Relaxed crystal structures

PdHfF6 (R-3), relaxed in r2SCAN+rVV10:
{"group": "R-3", "cell": {"a": 5.141, "c": 14.807}, "sites": [["Pd", "3a", 0, 0, 0], ["Hf", "3b", 0, 0, 0.5], ["F", "18f", 0.0132, 0.3545, 0.2456]]}

PdZrF6 (R-3), relaxed in r2SCAN+rVV10:
{"group": "R-3", "cell": {"a": 5.154, "c": 14.879}, "sites": [["Pd", "3a", 0, 0, 0], ["Zr", "3b", 0, 0, 0.5], ["F", "18f", 0.0116, 0.3542, 0.2459]]}

MnReF6 (R-3), relaxed in r2SCAN+rVV10:
{"group": "R-3", "cell": {"a": 5.02, "c": 14.375}, "sites": [["Mn", "3a", 0, 0, 0], ["Re", "3b", 0, 0, 0.5], ["F", "18f", 0.0128, 0.3576, 0.2472]]}

FeZrF6 (R-3), relaxed in r2SCAN+rVV10:
{"group": "R-3", "cell": {"a": 5.14, "c": 14.471}, "sites": [["Fe", "3a", 0, 0, 0], ["Zr", "3b", 0, 0, 0.5], ["F", "18f", 0.0007, 0.3654, 0.2483]]}

CoSnF6 (R-3), relaxed in r2SCAN+rVV10:
{"group": "R-3", "cell": {"a": 5.039, "c": 13.87}, "sites": [["Co", "3a", 0, 0, 0], ["Sn", "3b", 0, 0, 0.5], ["F", "18f", 0.0048, 0.3567, 0.249]]}

CoZrF6 (R-3), relaxed in r2SCAN+rVV10:
{"group": "R-3", "cell": {"a": 5.171, "c": 14.048}, "sites": [["Co", "3a", 0, 0, 0], ["Zr", "3b", 0, 0, 0.5], ["F", "18f", 0.0006, 0.3674, 0.2501]]}

PdSnF6 (R-3), relaxed in r2SCAN+rVV10:
{"group": "R-3", "cell": {"a": 5.071, "c": 14.552}, "sites": [["Pd", "3a", 0, 0, 0], ["Sn", "3b", 0, 0, 0.5], ["F", "18f", 0.0185, 0.3478, 0.2456]]}
